Relaxed structures from a DFT study of these cases:
- bis(ethylcyclopentadienyl)ruthenium adsorbed on a full inhibitor layer of bis(dimethylamino)dimethylsilane (bound by SiMe2(NMe2)2 + H* → SiC4H12N* + C2H7N; 1.4 per nm²) on Cu2O(100) with 5.6 bridging OH per nm² (a model of copper's native oxide)
- the reaction Ru(EtCp)2 → C14H17Ru* + H* (by C-H scission, and then H2O leaves to the gas; Ru(EtCp)2 = bis(ethylcyclopentadienyl)ruthenium) at a full inhibitor layer of bis(dimethylamino)dimethylsilane (bound by SiMe2(NMe2)2 + H* → SiC4H12N* + C2H7N; 1.4 per nm²) on Cu2O(100) with 5.6 bridging OH per nm² (a model of copper's native oxide)
- the reaction O-[C4H12NSi]* + Ru(EtCp)2 → O-Ru(EtCp)* + [C4H12NSi]EtCp (Ru(EtCp)2 = bis(ethylcyclopentadienyl)ruthenium) at a full inhibitor layer of bis(dimethylamino)dimethylsilane (bound by SiMe2(NMe2)2 + H* → SiC4H12N* + C2H7N; 1.4 per nm²) on Cu2O(100) with 5.6 bridging OH per nm² (a model of copper's native oxide)
- bis(ethylcyclopentadienyl)ruthenium adsorbed on a full inhibitor layer of bis(dimethylamino)dimethylsilane (bound by SiMe2(NMe2)2 + H* → SiC4H12N* + C2H7N; 1.4 per nm²), less one molecule per cell, on Cu2O(100) with 5.6 bridging OH per nm² (a model of copper's native oxide)
- the reaction Ru(EtCp)2 → C14H17Ru* + H* (by C-H scission, and then H2O leaves to the gas; Ru(EtCp)2 = bis(ethylcyclopentadienyl)ruthenium) at a full inhibitor layer of bis(dimethylamino)dimethylsilane (bound by SiMe2(NMe2)2 + H* → SiC4H12N* + C2H7N; 1.4 per nm²), less one molecule per cell, on Cu2O(100) with 5.6 bridging OH per nm² (a model of copper's native oxide)
- the reaction O-[C4H12NSi]* + Ru(EtCp)2 → O-Ru(EtCp)* + [C4H12NSi]EtCp (Ru(EtCp)2 = bis(ethylcyclopentadienyl)ruthenium) at a full inhibitor layer of bis(dimethylamino)dimethylsilane (bound by SiMe2(NMe2)2 + H* → SiC4H12N* + C2H7N; 1.4 per nm²), less one molecule per cell, on Cu2O(100) with 5.6 bridging OH per nm² (a model of copper's native oxide)

They can include metastable forms and reference structures, such as a clean host or a free molecule. Learned potentials proposed many of the starting structures, and made any amorphous part.

A slab (C22Cu64H56N2O40RuSi2), relaxed in r2SCAN+rVV10 with the first 56 atoms held:
187
Lattice="11.9648 0 0 0 11.9648 0 0 0 30" pbc="T T F"
H 2.984 0.804 6.008
H 8.967 0.816 6.012
H 5.975 3.802 6.002
H 11.955 3.81 6.005
H 2.991 6.791 6.003
H 8.97 6.787 6
H 5.982 9.79 6.003
H 11.963 9.783 6.015
O 5.976 2.989 6.521
O 11.957 2.994 6.521
O 2.989 5.976 6.522
O 8.971 5.975 6.521
O 5.98 8.975 6.521
O 11.962 8.967 6.53
O 2.984 11.954 6.526
O 8.966 11.963 6.525
Cu 1.565 0.014 7.71
Cu 4.402 0.014 7.711
Cu 7.549 0.019 7.712
Cu 10.384 0.017 7.71
Cu 1.411 3.013 7.706
Cu 4.558 3.011 7.706
Cu 7.394 3.013 7.707
Cu 10.54 3.014 7.707
Cu 1.57 6.001 7.707
Cu 4.406 5.999 7.709
Cu 7.552 5.999 7.706
Cu 10.388 6.001 7.708
Cu 1.416 8.988 7.714
Cu 4.563 8.997 7.707
Cu 7.397 8.995 7.708
Cu 10.542 8.988 7.713
O 5.975 0.001 8.656
O 2.984 2.989 8.651
O 8.967 2.991 8.653
O 5.98 5.982 8.652
O 11.962 5.983 8.652
O 2.992 8.972 8.655
O 8.968 8.971 8.656
O 11.957 11.963 8.655
Cu 2.983 1.487 9.713
Cu 5.978 1.505 9.71
Cu 8.969 1.488 9.714
Cu 11.959 1.503 9.708
Cu 2.985 4.491 9.708
Cu 5.98 4.481 9.716
Cu 8.97 4.493 9.71
Cu 11.96 4.482 9.714
Cu 2.989 7.469 9.715
Cu 5.978 7.486 9.708
Cu 8.969 7.469 9.718
Cu 11.961 7.485 9.71
Cu 2.986 10.476 9.71
Cu 5.977 10.463 9.717
Cu 8.969 10.476 9.71
Cu 11.958 10.46 9.715
O 8.935 0.002 10.8
O 6.037 2.993 10.787
O 11.865 2.986 10.788
O 3.075 5.975 10.778
O 9.002 5.978 10.776
O 5.906 8.976 10.799
O 11.909 8.967 10.792
O 3.071 11.958 10.799
Cu 10.463 0.009 11.834
Cu 1.436 2.913 11.798
Cu 4.506 2.952 11.794
Cu 1.569 5.87 11.815
Cu 10.505 5.888 11.818
Cu 4.58 6.093 11.832
Cu 1.452 8.945 11.845
Cu 4.391 8.969 11.842
Cu 10.388 9.024 11.838
Cu 1.543 11.951 11.826
Cu 7.482 0.009 11.939
Cu 7.475 3.029 11.931
Cu 10.4 2.993 11.918
Cu 7.55 6.134 11.871
Cu 7.405 9.033 11.851
Cu 4.526 11.921 11.946
O 2.978 2.858 12.802
O 0.057 5.749 12.838
O 6.067 6.279 12.919
O 8.888 9.108 12.917
O 0.028 11.954 12.865
O 6.009 0.016 13.044
O 8.932 3.05 13.046
O 2.923 8.939 12.958
Cu 5.918 4.618 13.684
Cu 0.041 7.379 13.661
Cu 2.977 1.34 13.843
Cu 5.857 1.684 13.845
Cu 2.999 4.417 13.767
Cu 2.968 7.26 13.771
Cu 9.069 7.525 13.822
Cu 0.011 10.359 13.783
Cu 2.823 10.56 13.839
Cu 0.083 1.506 13.906
Cu 9.255 1.486 13.95
Cu 0.091 4.234 13.881
Cu 9.163 4.653 13.923
Cu 5.622 7.745 13.936
Cu 9.174 10.648 13.899
Cu 6.564 11.276 14.672
O 11.947 8.819 14.797
O 5.705 3.222 14.862
O 3.061 5.82 14.949
O 9.672 0.065 15.045
O 9.223 6.134 15.018
H 4.262 9.392 15.045
O 0.135 2.881 15.146
O 2.96 11.929 15.091
O 5.043 8.883 15.346
H 3.901 5.716 15.454
H 10.061 6.315 15.5
H 3.833 11.908 15.512
H 0.997 2.881 15.582
H 5.658 9.573 15.729
H 9.082 0.045 15.815
H 6.901 6.202 16.05
H 0.972 5.792 16.217
H 2.465 7.541 16.342
Si 0.164 8.527 16.404
C 7.12 10.849 16.412
H 8.115 2.604 16.515
Si 5.818 3.546 16.469
H 8.146 4.355 16.583
H 7.829 8.72 16.565
H 2.468 9.295 16.603
N 5.216 5.165 16.817
N 11.321 7.019 16.823
C 1.954 8.362 16.845
H 11.545 4.925 16.879
C 6.216 6.234 16.902
H 5.719 7.206 16.908
H 10.493 10.319 16.893
H 3.677 2.459 17.004
C 7.619 3.472 16.957
C 0.193 5.828 16.982
C 7.801 9.715 16.995
H 4.997 1.302 17.116
H 0.197 10.837 17.057
H 7.001 0.97 17.243
C 4.711 2.332 17.34
C 11.467 10.018 17.273
C 7.37 11.929 17.344
H 9.566 7.85 17.62
H 2.874 11.169 17.675
H 3.411 4.608 17.765
H 9.695 6.101 17.787
H 6.824 6.166 17.818
H 3.798 6.323 17.845
C 10.26 7.039 17.824
C 4.227 5.319 17.886
H 2.036 8.208 17.926
H 7.76 3.43 18.041
H 0.682 5.795 17.968
H 9.86 1.744 18.097
H 4.071 8.651 18.087
C 8.472 10.114 18.2
H 4.732 2.446 18.427
H 11.406 9.908 18.357
C 8.219 11.504 18.416
Ru 6.387 10.37 18.52
H 10.828 0.395 18.676
H 3.423 0.506 18.706
C 3.133 11.419 18.707
H 10.647 7.154 18.849
H 9.07 9.488 18.845
H 4.662 5.184 18.888
C 4.557 9.221 18.859
C 10.073 1.125 18.971
C 4.277 10.587 19.185
H 1.08 11.855 19.286
C 8.807 0.422 19.469
H 1.585 10.193 19.617
C 1.914 11.234 19.615
H 10.499 1.766 19.746
H 6.025 7.755 19.706
C 5.598 8.747 19.713
H 8.063 1.167 19.768
C 5.172 10.957 20.238
H 9.034 11.794 20.36
C 5.984 9.828 20.567
H 2.16 11.506 20.644
H 5.213 11.929 20.708
H 6.756 9.797 21.321

A slab (C22Cu64H54N2O39RuSi2), relaxed in r2SCAN+rVV10 with the first 56 atoms held:
184
Lattice="11.9648 0 0 0 11.9648 0 0 0 30" pbc="T T F"
H 2.984 0.804 6.008
H 8.967 0.816 6.012
H 5.975 3.802 6.002
H 11.955 3.81 6.005
H 2.991 6.791 6.003
H 8.97 6.787 6
H 5.982 9.79 6.003
H 11.963 9.783 6.015
O 5.976 2.989 6.521
O 11.957 2.994 6.521
O 2.989 5.976 6.522
O 8.971 5.975 6.521
O 5.98 8.975 6.521
O 11.962 8.967 6.53
O 2.984 11.954 6.526
O 8.966 11.963 6.525
Cu 1.565 0.014 7.71
Cu 4.402 0.014 7.711
Cu 7.549 0.019 7.712
Cu 10.384 0.017 7.71
Cu 1.411 3.013 7.706
Cu 4.558 3.011 7.706
Cu 7.394 3.013 7.707
Cu 10.54 3.014 7.707
Cu 1.57 6.001 7.707
Cu 4.406 5.999 7.709
Cu 7.552 5.999 7.706
Cu 10.388 6.001 7.708
Cu 1.416 8.988 7.714
Cu 4.563 8.997 7.707
Cu 7.397 8.995 7.708
Cu 10.542 8.988 7.713
O 5.975 0.001 8.656
O 2.984 2.989 8.651
O 8.967 2.991 8.653
O 5.98 5.982 8.652
O 11.962 5.983 8.652
O 2.992 8.972 8.655
O 8.968 8.971 8.656
O 11.957 11.963 8.655
Cu 2.983 1.487 9.713
Cu 5.978 1.505 9.71
Cu 8.969 1.488 9.714
Cu 11.959 1.503 9.708
Cu 2.985 4.491 9.708
Cu 5.98 4.481 9.716
Cu 8.97 4.493 9.71
Cu 11.96 4.482 9.714
Cu 2.989 7.469 9.715
Cu 5.978 7.486 9.708
Cu 8.969 7.469 9.718
Cu 11.961 7.485 9.71
Cu 2.986 10.476 9.71
Cu 5.977 10.463 9.717
Cu 8.969 10.476 9.71
Cu 11.958 10.46 9.715
O 8.954 0.001 10.798
O 6.013 2.993 10.791
O 11.881 2.983 10.783
O 3.12 5.978 10.781
O 8.875 5.98 10.786
O 0.048 8.965 10.783
O 5.86 8.979 10.784
O 3.067 11.954 10.8
Cu 10.445 8.944 11.745
Cu 1.444 2.845 11.8
Cu 4.495 2.896 11.822
Cu 1.582 5.844 11.77
Cu 10.423 5.861 11.77
Cu 10.493 11.93 11.825
Cu 7.485 0.006 11.921
Cu 7.444 3.022 11.948
Cu 10.401 2.984 11.889
Cu 4.579 6.017 11.91
Cu 7.429 6.026 11.925
Cu 1.516 8.91 11.893
Cu 7.343 9.023 11.855
Cu 1.561 11.89 11.856
Cu 4.55 11.926 11.908
Cu 4.469 8.984 11.991
O 0.024 5.687 12.72
O 2.965 2.732 12.828
O 8.924 9.013 12.771
O 0.041 11.836 12.885
O 8.939 3.06 13.017
O 2.956 8.882 13.036
O 6.015 11.933 13.025
O 6.004 6.118 13.079
Cu 11.877 7.284 13.592
Cu 2.954 4.327 13.736
Cu 0.071 4.184 13.785
Cu 5.834 4.413 13.75
Cu 8.855 7.483 13.779
Cu 5.997 7.905 13.75
Cu 11.872 10.225 13.764
Cu 9.14 10.545 13.758
Cu 3.054 1.248 13.918
Cu 0.058 1.416 13.876
Cu 9.141 1.455 13.876
Cu 5.832 1.602 13.862
Cu 9.013 4.662 13.921
Cu 3.099 7.249 13.874
Cu 5.933 10.222 13.969
Cu 3.086 10.434 14.001
O 11.699 8.68 14.761
O 3.001 5.733 14.916
O 9.39 11.94 14.937
O 5.6 3.051 14.995
O 8.926 6.131 15.028
O 0.083 2.835 15.063
O 3.069 11.854 15.179
H 0.936 2.841 15.517
H 3.771 5.528 15.51
H 9.735 6.35 15.557
H 8.687 11.866 15.603
H 3.872 11.826 15.719
H 6.5 6.126 15.831
C 6.583 10.092 15.755
H 6.235 0.343 16.013
H 0.499 5.621 15.998
H 2.078 7.178 16.355
H 7.586 8.179 16.35
Si 11.869 8.379 16.365
C 6.705 11.401 16.38
H 7.945 4.496 16.531
H 5.214 7.148 16.503
H 2.303 8.926 16.468
C 7.427 9.233 16.535
Si 5.701 3.494 16.57
H 8.052 2.751 16.686
H 11.088 4.806 16.747
C 5.812 6.243 16.673
N 4.946 5.071 16.802
C 11.76 5.666 16.833
N 10.989 6.912 16.8
C 1.677 8.091 16.794
H 10.342 10.266 16.787
C 7.499 3.629 17.027
H 9.659 1.324 17.095
H 0.057 10.673 17.067
H 3.7 2.224 17.209
C 11.266 9.898 17.23
H 5.141 1.267 17.536
H 2.401 10.803 17.5
C 7.642 11.354 17.482
C 4.726 2.276 17.587
H 6.416 6.419 17.575
C 8.074 9.991 17.565
H 0.371 5.56 17.766
H 3.463 6.178 17.789
H 9.394 7.812 17.832
H 3.281 4.434 17.933
C 4.011 5.242 17.914
H 9.411 6.052 17.886
C 10.044 6.945 17.912
H 1.745 8.014 17.884
Ru 5.993 10.087 17.965
C 9.516 0.995 18.126
H 7.657 3.735 18.104
H 3.654 8.327 18.14
H 10.244 0.205 18.313
H 3.068 0.257 18.271
H 7.383 1.319 18.328
H 8.752 9.619 18.316
H 11.134 9.785 18.308
C 8.094 0.494 18.394
C 2.786 11.181 18.448
H 4.682 2.557 18.643
C 4.237 9.008 18.731
H 9.751 1.836 18.782
H 4.518 5.279 18.89
H 10.547 6.97 18.892
C 3.991 10.41 18.877
H 0.829 11.725 19.234
H 8.042 0.13 19.425
C 5.396 8.661 19.485
C 1.697 11.13 19.524
H 5.828 7.676 19.575
H 1.365 10.103 19.692
C 5.024 10.926 19.724
H 5.125 11.96 20.023
C 5.886 9.853 20.103
H 2.076 11.515 20.473
H 6.759 9.928 20.734

A slab (C18Cu64H45NO40RuSi), relaxed in r2SCAN+rVV10 with the first 56 atoms held:
170
Lattice="11.9648 0 0 0 11.9648 0 0 0 30" pbc="T T F"
H 2.984 0.804 6.008
H 8.967 0.816 6.012
H 5.975 3.802 6.002
H 11.955 3.81 6.005
H 2.991 6.791 6.003
H 8.97 6.787 6
H 5.982 9.79 6.003
H 11.963 9.783 6.015
O 5.976 2.989 6.521
O 11.957 2.994 6.521
O 2.989 5.976 6.522
O 8.971 5.975 6.521
O 5.98 8.975 6.521
O 11.962 8.967 6.53
O 2.984 11.954 6.526
O 8.966 11.963 6.525
Cu 1.565 0.014 7.71
Cu 4.402 0.014 7.711
Cu 7.549 0.019 7.712
Cu 10.384 0.017 7.71
Cu 1.411 3.013 7.706
Cu 4.558 3.011 7.706
Cu 7.394 3.013 7.707
Cu 10.54 3.014 7.707
Cu 1.57 6.001 7.707
Cu 4.406 5.999 7.709
Cu 7.552 5.999 7.706
Cu 10.388 6.001 7.708
Cu 1.416 8.988 7.714
Cu 4.563 8.997 7.707
Cu 7.397 8.995 7.708
Cu 10.542 8.988 7.713
O 5.975 0.001 8.656
O 2.984 2.989 8.651
O 8.967 2.991 8.653
O 5.98 5.982 8.652
O 11.962 5.983 8.652
O 2.992 8.972 8.655
O 8.968 8.971 8.656
O 11.957 11.963 8.655
Cu 2.983 1.487 9.713
Cu 5.978 1.505 9.71
Cu 8.969 1.488 9.714
Cu 11.959 1.503 9.708
Cu 2.985 4.491 9.708
Cu 5.98 4.481 9.716
Cu 8.97 4.493 9.71
Cu 11.96 4.482 9.714
Cu 2.989 7.469 9.715
Cu 5.978 7.486 9.708
Cu 8.969 7.469 9.718
Cu 11.961 7.485 9.71
Cu 2.986 10.476 9.71
Cu 5.977 10.463 9.717
Cu 8.969 10.476 9.71
Cu 11.958 10.46 9.715
O 8.926 0.001 10.794
O 6.062 2.989 10.787
O 11.942 2.99 10.792
O 2.986 5.977 10.785
O 9.001 5.978 10.789
O 0.021 8.97 10.793
O 5.933 8.969 10.792
O 2.938 11.961 10.788
Cu 1.497 2.992 11.828
Cu 4.542 2.975 11.815
Cu 4.489 6.006 11.84
Cu 7.444 9 11.836
Cu 10.471 9.014 11.828
Cu 1.434 0.021 11.851
Cu 10.402 0.047 11.888
Cu 7.546 3.004 11.878
Cu 10.481 2.994 11.908
Cu 1.514 5.962 11.88
Cu 7.508 6.021 11.856
Cu 10.491 5.962 11.869
Cu 1.488 8.948 11.899
Cu 4.459 8.958 11.893
Cu 4.414 11.9 11.878
Cu 7.426 11.915 11.867
O 3.028 2.97 12.849
O 11.91 0.077 12.937
O 0.022 5.946 12.944
O 5.994 6.048 12.893
O 8.961 9.072 12.868
O 5.917 11.822 12.929
O 9.005 3.007 13.001
O 2.975 8.942 12.981
Cu 6.005 4.415 13.73
Cu 2.904 1.383 13.776
Cu 5.959 1.445 13.832
Cu 3.06 4.542 13.805
Cu 8.968 7.472 13.775
Cu 11.855 7.543 13.833
Cu 8.924 1.433 13.942
Cu 0.049 1.62 13.93
Cu 0.075 4.405 13.94
Cu 9.081 4.598 13.918
Cu 3.071 7.37 13.921
Cu 5.991 7.573 13.915
Cu 2.855 10.526 13.893
Cu 11.843 10.454 13.853
Cu 8.897 10.615 13.872
Cu 5.979 10.309 13.963
O 6.163 2.952 14.84
O 2.774 0.015 15.026
O 3.031 5.912 15.047
O 8.99 6.087 14.997
O 11.735 8.994 14.962
O 8.873 0.013 15.132
O 0.101 3.008 15.149
O 5.973 8.923 15.188
H 1.887 0.054 15.41
H 8.016 0.034 15.578
H 5.632 3.073 15.647
H 3.788 5.84 15.647
H 9.737 6.287 15.587
H 0.926 3.009 15.65
H 6.814 8.891 15.662
H 3.55 2.767 15.78
H 6.791 5.138 15.94
H 9.028 9.213 16.158
H 5.18 0.782 16.456
Si 11.742 8.861 16.601
H 7.704 2.58 16.673
H 1.457 7.04 16.748
H 9.655 4.143 16.759
H 2.198 8.63 16.818
H 10.777 11.144 16.783
C 3.526 2.912 16.855
H 8.279 7.791 16.928
C 6.587 5.13 17.001
C 9.078 8.538 17.022
H 2.212 4.714 17.087
N 10.375 7.873 17.06
C 1.344 8.041 17.171
H 0.541 11.155 17.15
H 10.097 2.525 17.283
H 5.324 6.961 17.275
C 11.578 10.591 17.283
H 3.261 11.446 17.424
C 4.959 0.823 17.53
C 9.492 3.397 17.54
C 2.797 3.931 17.547
C 8.012 3.02 17.627
C 5.823 6.104 17.71
H 4.799 10.627 17.673
C 4.171 2.064 17.815
C 7.117 4.18 17.935
H 8.884 9.134 17.928
C 4.218 11.513 17.94
Ru 4.926 4.121 18.045
H 5.92 0.869 18.052
H 9.613 6.278 18.188
H 11.377 6.382 18.157
C 10.461 6.971 18.202
H 1.413 7.973 18.259
H 7.874 2.253 18.395
H 11.364 10.579 18.357
H 9.856 3.806 18.486
C 2.983 3.716 18.945
H 4.035 11.496 19.017
C 3.83 2.577 19.109
C 5.877 5.772 19.098
C 6.676 4.594 19.235
H 10.434 7.501 19.168
H 2.563 4.315 19.739
H 5.399 6.314 19.9
H 4.16 2.165 20.052
H 6.904 4.088 20.162

A slab (C18Cu64H45NO40RuSi), relaxed in r2SCAN+rVV10 with the first 56 atoms held:
170
Lattice="11.9648 0 0 0 11.9648 0 0 0 30" pbc="T T F"
H 2.984 0.804 6.008
H 8.967 0.816 6.012
H 5.975 3.802 6.002
H 11.955 3.81 6.005
H 2.991 6.791 6.003
H 8.97 6.787 6
H 5.982 9.79 6.003
H 11.963 9.783 6.015
O 5.976 2.989 6.521
O 11.957 2.994 6.521
O 2.989 5.976 6.522
O 8.971 5.975 6.521
O 5.98 8.975 6.521
O 11.962 8.967 6.53
O 2.984 11.954 6.526
O 8.966 11.963 6.525
Cu 1.565 0.014 7.71
Cu 4.402 0.014 7.711
Cu 7.549 0.019 7.712
Cu 10.384 0.017 7.71
Cu 1.411 3.013 7.706
Cu 4.558 3.011 7.706
Cu 7.394 3.013 7.707
Cu 10.54 3.014 7.707
Cu 1.57 6.001 7.707
Cu 4.406 5.999 7.709
Cu 7.552 5.999 7.706
Cu 10.388 6.001 7.708
Cu 1.416 8.988 7.714
Cu 4.563 8.997 7.707
Cu 7.397 8.995 7.708
Cu 10.542 8.988 7.713
O 5.975 0.001 8.656
O 2.984 2.989 8.651
O 8.967 2.991 8.653
O 5.98 5.982 8.652
O 11.962 5.983 8.652
O 2.992 8.972 8.655
O 8.968 8.971 8.656
O 11.957 11.963 8.655
Cu 2.983 1.487 9.713
Cu 5.978 1.505 9.71
Cu 8.969 1.488 9.714
Cu 11.959 1.503 9.708
Cu 2.985 4.491 9.708
Cu 5.98 4.481 9.716
Cu 8.97 4.493 9.71
Cu 11.96 4.482 9.714
Cu 2.989 7.469 9.715
Cu 5.978 7.486 9.708
Cu 8.969 7.469 9.718
Cu 11.961 7.485 9.71
Cu 2.986 10.476 9.71
Cu 5.977 10.463 9.717
Cu 8.969 10.476 9.71
Cu 11.958 10.46 9.715
O 8.953 0 10.794
O 0.004 2.986 10.793
O 6.034 2.991 10.792
O 2.99 5.976 10.782
O 8.983 5.98 10.79
O 5.933 8.972 10.788
O 11.96 8.968 10.791
O 2.968 11.961 10.791
Cu 4.481 6.004 11.849
Cu 7.432 9.003 11.846
Cu 10.45 8.984 11.836
Cu 10.444 0.006 11.873
Cu 1.508 2.954 11.857
Cu 4.538 2.965 11.86
Cu 7.533 3.021 11.865
Cu 10.493 2.994 11.893
Cu 1.511 5.919 11.861
Cu 10.481 5.925 11.855
Cu 7.488 6.031 11.857
Cu 1.468 8.947 11.886
Cu 4.453 8.975 11.879
Cu 1.483 11.945 11.875
Cu 4.455 11.953 11.872
Cu 7.46 11.963 11.873
O 3.026 2.924 12.904
O 0.018 5.849 12.917
O 5.978 6.075 12.903
O 8.943 9.041 12.886
O 5.953 11.949 12.935
O 11.947 11.932 12.937
O 9.006 3.05 12.972
O 2.961 8.954 12.955
Cu 6.092 1.569 13.848
Cu 3.01 4.509 13.833
Cu 6.12 4.47 13.778
Cu 8.944 7.47 13.834
Cu 11.892 7.464 13.778
Cu 2.95 1.356 13.865
Cu 0.018 1.516 13.919
Cu 8.965 1.463 13.898
Cu 0.051 4.295 13.904
Cu 9.059 4.629 13.924
Cu 3.011 7.374 13.886
Cu 5.969 7.644 13.864
Cu 5.963 10.403 13.921
Cu 11.876 10.351 13.867
Cu 2.922 10.519 13.907
Cu 8.944 10.591 13.872
O 6.364 3.043 14.909
O 2.957 5.925 15.027
O 9.008 6.088 15.05
O 11.759 8.874 14.956
O 8.897 0.032 15.073
O 0.03 2.907 15.135
O 5.918 9.004 15.128
O 2.845 11.933 15.095
H 9.697 0.028 15.613
H 0.853 2.874 15.64
H 3.708 5.863 15.635
H 9.812 6.284 15.573
H 6.74 8.983 15.635
H 5.815 3.14 15.705
H 3.629 11.912 15.657
H 5.939 6.048 15.893
H 4 2.3 16.056
H 0.761 6.033 16.258
H 5.751 0.582 16.372
H 2.347 4.334 16.644
Si 11.753 8.661 16.583
H 2.167 7.988 16.678
H 7.583 4.157 16.834
H 11.409 5.024 16.868
C 6.058 5.783 16.937
H 9.71 10.035 16.928
C 11.955 5.961 17.031
N 11.044 7.102 16.957
H 1.976 9.72 16.953
C 3.809 2.681 17.052
H 11.197 10.978 17.115
H 6.914 1.595 17.208
C 1.551 8.738 17.183
C 6.244 0.743 17.337
C 10.723 10.017 17.341
C 2.899 3.741 17.36
C 6.945 4.785 17.438
H 6.851 11.823 17.53
H 9.452 6.05 17.839
H 9.251 7.796 17.824
H 0.493 5.893 18.008
C 5.428 6.416 18.05
C 9.984 7 17.955
H 4.706 7.218 17.998
Ru 4.898 4.293 18.072
C 4.347 2.168 18.278
H 1.631 8.573 18.262
H 10.649 9.935 18.427
C 5.244 0.982 18.461
H 4.611 0.092 18.578
C 2.871 3.895 18.777
C 6.882 4.794 18.866
H 10.368 7.046 18.986
C 5.936 5.806 19.239
C 3.76 2.93 19.337
H 7.963 3.02 19.27
H 2.286 4.617 19.326
H 5.777 1.095 19.411
C 7.741 3.968 19.77
H 8.705 4.479 19.887
H 5.648 6.063 20.247
H 3.954 2.786 20.39
H 6.189 3.187 21.059
C 7.145 3.706 21.147
H 6.971 4.636 21.689
H 7.815 3.093 21.75

A slab (C18Cu64H45NO40RuSi), relaxed in r2SCAN+rVV10 with the first 56 atoms held:
170
Lattice="11.9648 0 0 0 11.9648 0 0 0 30" pbc="T T F"
H 2.984 0.804 6.008
H 8.967 0.816 6.012
H 5.975 3.802 6.002
H 11.955 3.81 6.005
H 2.991 6.791 6.003
H 8.97 6.787 6
H 5.982 9.79 6.003
H 11.963 9.783 6.015
O 5.976 2.989 6.521
O 11.957 2.994 6.521
O 2.989 5.976 6.522
O 8.971 5.975 6.521
O 5.98 8.975 6.521
O 11.962 8.967 6.53
O 2.984 11.954 6.526
O 8.966 11.963 6.525
Cu 1.565 0.014 7.71
Cu 4.402 0.014 7.711
Cu 7.549 0.019 7.712
Cu 10.384 0.017 7.71
Cu 1.411 3.013 7.706
Cu 4.558 3.011 7.706
Cu 7.394 3.013 7.707
Cu 10.54 3.014 7.707
Cu 1.57 6.001 7.707
Cu 4.406 5.999 7.709
Cu 7.552 5.999 7.706
Cu 10.388 6.001 7.708
Cu 1.416 8.988 7.714
Cu 4.563 8.997 7.707
Cu 7.397 8.995 7.708
Cu 10.542 8.988 7.713
O 5.975 0.001 8.656
O 2.984 2.989 8.651
O 8.967 2.991 8.653
O 5.98 5.982 8.652
O 11.962 5.983 8.652
O 2.992 8.972 8.655
O 8.968 8.971 8.656
O 11.957 11.963 8.655
Cu 2.983 1.487 9.713
Cu 5.978 1.505 9.71
Cu 8.969 1.488 9.714
Cu 11.959 1.503 9.708
Cu 2.985 4.491 9.708
Cu 5.98 4.481 9.716
Cu 8.97 4.493 9.71
Cu 11.96 4.482 9.714
Cu 2.989 7.469 9.715
Cu 5.978 7.486 9.708
Cu 8.969 7.469 9.718
Cu 11.961 7.485 9.71
Cu 2.986 10.476 9.71
Cu 5.977 10.463 9.717
Cu 8.969 10.476 9.71
Cu 11.958 10.46 9.715
O 8.924 0.001 10.794
O 6.062 2.989 10.788
O 11.944 2.99 10.791
O 2.986 5.977 10.785
O 9.001 5.979 10.789
O 0.024 8.97 10.793
O 5.935 8.97 10.792
O 2.94 11.961 10.787
Cu 1.435 0.017 11.849
Cu 1.498 2.995 11.829
Cu 4.544 2.978 11.818
Cu 4.488 6.005 11.842
Cu 7.447 9.001 11.836
Cu 10.475 9.015 11.829
Cu 10.402 0.043 11.886
Cu 7.547 3.003 11.877
Cu 10.483 2.994 11.907
Cu 1.514 5.959 11.881
Cu 7.508 6.022 11.855
Cu 10.491 5.96 11.868
Cu 1.491 8.939 11.9
Cu 4.462 8.95 11.895
Cu 4.415 11.9 11.878
Cu 7.426 11.918 11.868
O 11.91 0.067 12.935
O 3.029 2.977 12.85
O 0.021 5.942 12.944
O 5.995 6.05 12.892
O 8.964 9.074 12.868
O 5.916 11.827 12.931
O 9.006 3.008 12.999
O 2.978 8.921 12.982
Cu 6.016 4.421 13.735
Cu 2.901 1.384 13.766
Cu 5.971 1.451 13.831
Cu 3.068 4.544 13.815
Cu 8.972 7.473 13.773
Cu 11.864 7.539 13.835
Cu 8.932 1.435 13.941
Cu 0.053 1.613 13.924
Cu 0.079 4.4 13.938
Cu 9.084 4.6 13.917
Cu 3.084 7.355 13.933
Cu 5.997 7.574 13.917
Cu 11.857 10.444 13.853
Cu 2.857 10.509 13.886
Cu 8.902 10.618 13.871
Cu 5.987 10.311 13.962
O 6.183 2.957 14.84
O 2.776 0.007 15.007
O 8.994 6.089 14.995
O 11.759 8.987 14.968
O 8.888 0.015 15.133
O 0.109 3.001 15.143
O 3.047 5.904 15.068
O 5.991 8.926 15.187
H 1.892 0.044 15.399
H 8.035 0.038 15.586
H 0.937 3 15.641
H 9.742 6.29 15.585
H 5.659 3.076 15.653
H 3.81 5.828 15.661
H 6.837 8.894 15.652
H 3.579 2.735 15.76
H 6.823 5.133 15.964
H 9.05 9.23 16.147
H 5.209 0.746 16.407
Si 11.759 8.849 16.606
H 7.738 2.559 16.652
C 3.555 2.867 16.836
H 9.675 4.135 16.751
H 1.45 7.006 16.759
H 2.21 8.586 16.839
H 10.816 11.142 16.794
H 8.282 7.816 16.914
C 6.613 5.101 17.023
C 9.088 8.555 17.012
H 2.23 4.657 17.093
N 10.378 7.877 17.058
C 1.346 8.008 17.183
H 0.583 11.134 17.154
H 10.134 2.515 17.254
H 5.348 6.924 17.332
C 11.613 10.58 17.291
H 3.306 11.386 17.374
C 4.995 0.774 17.482
C 9.522 3.378 17.524
C 2.821 3.872 17.542
C 8.046 2.987 17.611
H 4.852 10.576 17.603
C 5.845 6.058 17.749
C 4.2 2.007 17.784
C 7.145 4.136 17.94
H 8.895 9.154 17.916
C 4.266 11.455 17.884
H 5.959 0.823 17.999
Ru 4.951 4.064 18.045
H 9.592 6.282 18.169
H 11.357 6.372 18.157
C 10.445 6.969 18.196
H 1.406 7.936 18.272
H 7.916 2.208 18.369
H 11.404 10.571 18.365
H 9.885 3.78 18.473
C 3.007 3.638 18.936
H 4.091 11.424 18.962
C 3.857 2.5 19.084
C 5.897 5.698 19.13
C 6.7 4.522 19.246
H 10.413 7.494 19.164
H 2.581 4.219 19.739
H 5.422 6.226 19.943
H 4.181 2.071 20.021
H 6.934 4.003 20.163
